Relaxed structures from a DFT study of a recoiling C atom in C (Fd-3m); bonded to 4 C, 184-atom cell at 0 K, 69° from pointing at a bonded neighbour, on a line that passes 0.2 Å from the C atom 4.6 Å ahead

They can include metastable forms, forms that only their symmetry keeps from distorting, and reference structures, such as a clean host or a free molecule. Many lattices were held, and may come from another functional. Learned potentials proposed many of the starting structures, and made any amorphous part.

A supercell after a recoil (184 C atoms), relaxed in r2SCAN:
184
Lattice="8.894 -3.5576 -5.3364 1.7788 1.7788 10.6728 0 -10.6728 -3.5576" pbc="T T T"
C 7.966 -13.353 -8.047
C 9.053 -12.492 -7.275
C 7.322 -11.611 -6.275
C 8.599 -11.61 -6.273
C 7.954 -8.09 -6.286
C 5.226 -10.726 -5.375
C 7.073 -8.991 -5.415
C 8.853 -7.2 -5.397
C 6.851 -12.495 -5.286
C 9.078 -10.727 -5.284
C 7.985 -9.888 -4.513
C 4.375 -9.838 -4.499
C 6.186 -8.082 -4.513
C 7.959 -6.295 -4.502
C 6.058 -11.62 -4.417
C 1.777 -8.952 -3.67
C 8.86 -12.484 -3.593
C 3.496 -10.741 -3.61
C 7.052 -10.748 -3.605
C 5.29 -8.96 -3.622
C 8.864 -8.98 -3.613
C 3.524 -7.17 -3.634
C 7.075 -7.185 -3.624
C 5.292 -5.387 -3.622
C 8.838 -5.392 -3.611
C 7.065 -3.579 -3.593
C 0.941 -8.059 -2.82
C 4.359 -11.63 -2.695
C 7.95 -11.621 -2.715
C 2.627 -9.848 -2.744
C 6.173 -9.844 -2.724
C 4.405 -8.064 -2.743
C 7.961 -8.072 -2.73
C 2.638 -6.277 -2.748
C 6.181 -6.281 -2.74
C 4.382 -4.509 -2.737
C 7.948 -4.485 -2.724
C 6.096 -2.741 -2.709
C 3.515 -8.963 -1.866
C 1.777 -7.168 -1.883
C 5.295 -7.17 -1.864
C 3.513 -5.388 -1.866
C 1.714 -3.615 -1.854
C 8.832 -3.574 -1.853
C 1.754 -10.746 -1.835
C 5.275 -10.736 -1.832
C 8.826 -10.737 -1.809
C 7.06 -8.954 -1.839
C 8.835 -7.173 -1.834
C 7.057 -5.384 -1.838
C 5.242 -3.631 -1.83
C 3.478 -1.846 -1.83
C 0.909 -9.848 -0.953
C 4.384 -9.838 -0.957
C 2.645 -8.05 -0.972
C 6.163 -8.055 -0.959
C 0.921 -6.266 -0.956
C 4.389 -6.278 -0.971
C 7.94 -6.276 -0.95
C 2.625 -4.504 -0.968
C 7.932 -2.671 -0.956
C 6.163 -11.625 -0.945
C 9.722 -11.626 -0.932
C 7.938 -9.841 -0.94
C 9.718 -8.058 -0.933
C 6.156 -4.5 -0.945
C 9.715 -4.485 -0.947
C 0.832 -2.741 -0.943
C 4.361 -2.737 -0.927
C 2.601 -0.957 -0.938
C 3.53 -7.18 -0.174
C 1.749 -5.359 -0.17
C 3.506 -10.734 -0.055
C 7.042 -10.728 -0.06
C 5.252 -8.938 -0.082
C 8.825 -8.949 -0.054
C 7.046 -7.166 -0.065
C 5.263 -5.4 -0.054
C 8.827 -5.384 -0.059
C 7.05 -3.6 -0.053
C 1.795 -8.941 -0.032
C 3.483 -3.631 -0.048
C 1.716 -1.846 -0.048
C 5.217 -1.842 -0.003
C 7.94 -11.62 0.833
C 2.636 -9.839 0.843
C 6.123 -9.831 0.804
C 9.719 -9.841 0.829
C 7.923 -8.061 0.821
C 4.343 -8.013 0.829
C 6.153 -6.28 0.831
C 9.714 -6.283 0.834
C 0.884 -4.555 0.833
C 4.339 -4.553 0.841
C 7.939 -4.497 0.832
C 2.602 -2.74 0.845
C 6.146 -2.734 0.844
C 9.73 -2.723 0.842
C 0.833 -0.947 0.839
C 1.009 -8.008 0.93
C 5.259 -10.73 1.712
C 8.819 -10.716 1.716
C 3.502 -8.935 1.731
C 6.988 -8.949 1.671
C 5.25 -7.156 1.718
C 8.822 -7.183 1.716
C 7.05 -5.392 1.719
C 1.726 -3.634 1.73
C 5.26 -3.636 1.737
C 8.835 -3.617 1.727
C 3.487 -1.848 1.743
C 7.049 -1.847 1.731
C 3.501 -5.39 1.838
C 1.77 -7.191 1.9
C 7.828 -9.844 2.528
C 4.381 -9.837 2.609
C 6.132 -8.055 2.596
C 9.697 -8.107 2.612
C 0.856 -6.291 2.647
C 4.374 -6.28 2.636
C 7.939 -6.286 2.608
C 2.604 -4.516 2.638
C 6.161 -4.512 2.617
C 9.724 -4.511 2.616
C 0.829 -2.73 2.614
C 4.38 -2.737 2.622
C 7.944 -2.731 2.616
C 2.615 -0.958 2.62
C 2.645 -8.056 2.673
C 8.625 -8.965 3.394
C 6.998 -10.741 3.483
C 1.725 -8.963 3.532
C 5.262 -8.95 3.501
C 3.518 -7.178 3.546
C 7.022 -7.155 3.49
C 10.602 -7.211 3.499
C 1.716 -5.388 3.535
C 5.281 -5.388 3.52
C 8.84 -5.404 3.501
C 3.493 -3.607 3.524
C 7.059 -3.621 3.505
C 1.712 -1.831 3.505
C 5.277 -1.843 3.504
C 8.831 -1.84 3.509
C 6.135 -9.845 4.393
C 4.396 -8.063 4.408
C 7.876 -8.047 4.372
C 2.612 -6.282 4.409
C 6.166 -6.274 4.389
C 4.387 -4.499 4.397
C 7.955 -4.51 4.391
C 2.599 -2.718 4.4
C 6.169 -2.729 4.391
C 9.728 -2.725 4.398
C 4.383 -0.952 4.387
C 3.501 -8.961 5.287
C 1.719 -7.176 5.288
C 5.292 -7.168 5.276
C 3.504 -5.391 5.283
C 7.074 -5.4 5.276
C 1.713 -3.609 5.285
C 5.282 -3.615 5.281
C 8.847 -3.615 5.283
C 3.493 -1.835 5.28
C 7.055 -1.835 5.28
C 10.62 -1.825 5.286
C 1.721 -0.051 5.281
C 4.42 -6.281 6.14
C 2.619 -8.064 6.162
C 2.606 -4.501 6.166
C 6.186 -4.503 6.16
C 4.382 -2.728 6.165
C 7.958 -2.711 6.171
C 6.139 -0.954 6.159
C 2.604 -0.948 6.17
C 1.728 -5.408 7.045
C 5.265 -1.841 7.049
C 3.5 -3.619 7.05
C 1.713 -1.843 7.059
C 3.491 -0.057 7.055
C 2.601 -2.743 7.943
C 4.376 -0.95 7.939
C 2.61 0.82 7.961
C 1.721 -0.066 8.847

A supercell after a recoil (184 C atoms), relaxed in r2SCAN:
184
Lattice="8.894 -3.5576 -5.3364 1.7788 1.7788 10.6728 0 -10.6728 -3.5576" pbc="T T T"
C 7.942 -13.39 -8.042
C 8.822 -12.493 -7.119
C 8.873 -8.956 -7.097
C 7.768 -11.696 -6.265
C 7.941 -8.048 -6.258
C 6.964 -12.574 -5.381
C 5.251 -10.72 -5.39
C 8.266 -10.707 -5.385
C 6.951 -8.864 -5.395
C 8.831 -7.148 -5.385
C 6.126 -11.621 -4.491
C 4.372 -9.83 -4.499
C 7.758 -9.726 -4.515
C 6.109 -8.009 -4.509
C 7.94 -6.27 -4.499
C 8.837 -8.959 -3.66
C 8.846 -12.533 -3.643
C 3.492 -10.726 -3.611
C 7.001 -10.712 -3.599
C 1.715 -8.94 -3.589
C 5.261 -8.936 -3.611
C 3.506 -7.164 -3.616
C 7.045 -7.161 -3.615
C 5.274 -5.39 -3.611
C 8.828 -5.385 -3.608
C 7.047 -3.618 -3.606
C 7.961 -11.604 -2.758
C 4.383 -11.614 -2.717
C 2.608 -9.846 -2.72
C 6.144 -9.832 -2.71
C 4.388 -8.063 -2.721
C 7.949 -8.062 -2.738
C 0.83 -8.036 -2.671
C 2.643 -6.278 -2.723
C 6.161 -6.28 -2.716
C 4.386 -4.511 -2.716
C 7.94 -4.506 -2.719
C 6.123 -2.76 -2.718
C 8.848 -10.736 -1.854
C 1.718 -10.736 -1.831
C 5.28 -10.735 -1.829
C 3.523 -8.983 -1.845
C 7.062 -8.952 -1.839
C 1.815 -7.161 -1.818
C 5.276 -7.177 -1.825
C 8.834 -7.173 -1.837
C 3.513 -5.383 -1.819
C 7.051 -5.396 -1.828
C 1.734 -3.583 -1.834
C 5.259 -3.628 -1.83
C 8.831 -3.627 -1.827
C 3.497 -1.822 -1.836
C 6.181 -11.623 -0.952
C 9.731 -11.622 -0.951
C 7.956 -9.841 -0.954
C 9.726 -8.07 -0.955
C 7.93 -2.743 -0.951
C 0.842 -9.859 -0.925
C 4.404 -9.863 -0.943
C 2.674 -8.112 -0.94
C 6.171 -8.067 -0.941
C 4.364 -6.288 -0.904
C 7.943 -6.288 -0.941
C 6.156 -4.512 -0.939
C 9.724 -4.515 -0.933
C 2.675 -4.415 -0.938
C 0.832 -2.711 -0.941
C 4.397 -2.697 -0.945
C 2.606 -0.936 -0.945
C 1.147 -6.189 -0.833
C 7.071 -10.735 -0.062
C 1.831 -9.068 -0.054
C 5.296 -8.977 -0.058
C 8.84 -8.952 -0.055
C 3.547 -7.285 -0.075
C 7.051 -3.624 -0.051
C 3.535 -3.55 -0.062
C 1.718 -1.821 -0.053
C 3.533 -10.771 -0.048
C 7.057 -7.174 -0.05
C 5.267 -5.396 -0.044
C 8.835 -5.404 -0.045
C 1.859 -5.181 -0.033
C 5.269 -1.823 -0.049
C 0.656 -7.154 0.067
C 7.951 -11.621 0.833
C 2.672 -9.913 0.841
C 6.173 -9.851 0.826
C 9.727 -9.838 0.844
C 4.393 -8.085 0.83
C 7.949 -8.065 0.841
C 6.159 -6.283 0.836
C 9.727 -6.293 0.848
C 0.858 -4.467 0.828
C 4.384 -4.473 0.827
C 7.943 -4.511 0.838
C 2.614 -2.7 0.837
C 6.171 -2.717 0.83
C 9.731 -2.743 0.833
C 0.827 -0.941 0.837
C 1.056 -8.225 0.863
C 5.289 -10.745 1.724
C 8.832 -10.726 1.729
C 3.531 -8.99 1.732
C 7.041 -8.952 1.714
C 5.258 -7.171 1.708
C 8.843 -7.177 1.748
C 7.052 -5.396 1.726
C 3.48 -5.28 1.693
C 1.712 -3.578 1.735
C 5.287 -3.598 1.723
C 8.839 -3.623 1.724
C 3.498 -1.827 1.73
C 7.07 -1.831 1.707
C 1.755 -7.326 1.79
C 4.403 -9.855 2.616
C 7.913 -9.841 2.6
C 2.655 -8.096 2.632
C 6.146 -8.053 2.604
C 0.86 -6.32 2.553
C 4.334 -6.277 2.555
C 7.941 -6.282 2.619
C 2.599 -4.482 2.594
C 6.161 -4.499 2.607
C 9.727 -4.506 2.619
C 0.825 -2.711 2.62
C 4.392 -2.72 2.614
C 7.952 -2.723 2.605
C 2.613 -0.954 2.621
C 9.739 -8.08 2.661
C 7.037 -10.738 3.502
C 1.73 -8.973 3.514
C 8.769 -8.959 3.491
C 5.274 -8.948 3.501
C 3.503 -7.171 3.496
C 7.025 -7.161 3.493
C 1.722 -5.402 3.473
C 5.25 -5.38 3.481
C 8.836 -5.389 3.505
C 3.495 -3.601 3.507
C 7.058 -3.611 3.498
C 1.717 -1.836 3.512
C 5.293 -1.844 3.502
C 8.84 -1.835 3.5
C 6.155 -9.833 4.39
C 4.387 -8.052 4.391
C 7.892 -8.036 4.385
C 2.606 -6.283 4.38
C 6.137 -6.269 4.38
C 4.375 -4.499 4.387
C 7.941 -4.496 4.389
C 2.607 -2.725 4.399
C 6.171 -2.728 4.39
C 9.724 -2.719 4.394
C 4.409 -0.97 4.393
C 3.497 -8.941 5.285
C 1.719 -7.167 5.282
C 5.265 -7.163 5.284
C 3.49 -5.391 5.282
C 7.022 -5.361 5.274
C 1.72 -3.622 5.287
C 5.269 -3.609 5.281
C 8.831 -3.607 5.281
C 3.503 -1.845 5.289
C 7.059 -1.838 5.282
C 10.61 -1.826 5.291
C 1.734 -0.084 5.29
C 2.605 -8.05 6.18
C 4.379 -6.274 6.178
C 2.607 -4.505 6.185
C 6.154 -4.489 6.166
C 4.384 -2.728 6.177
C 7.944 -2.725 6.171
C 2.616 -0.961 6.183
C 6.164 -0.955 6.171
C 1.724 -5.392 7.089
C 3.504 -3.619 7.076
C 1.726 -1.848 7.077
C 5.276 -1.84 7.064
C 3.505 -0.06 7.063
C 4.391 -0.936 7.947
C 2.622 -2.73 7.98
C 2.612 0.826 7.958
C 1.722 -0.054 8.845
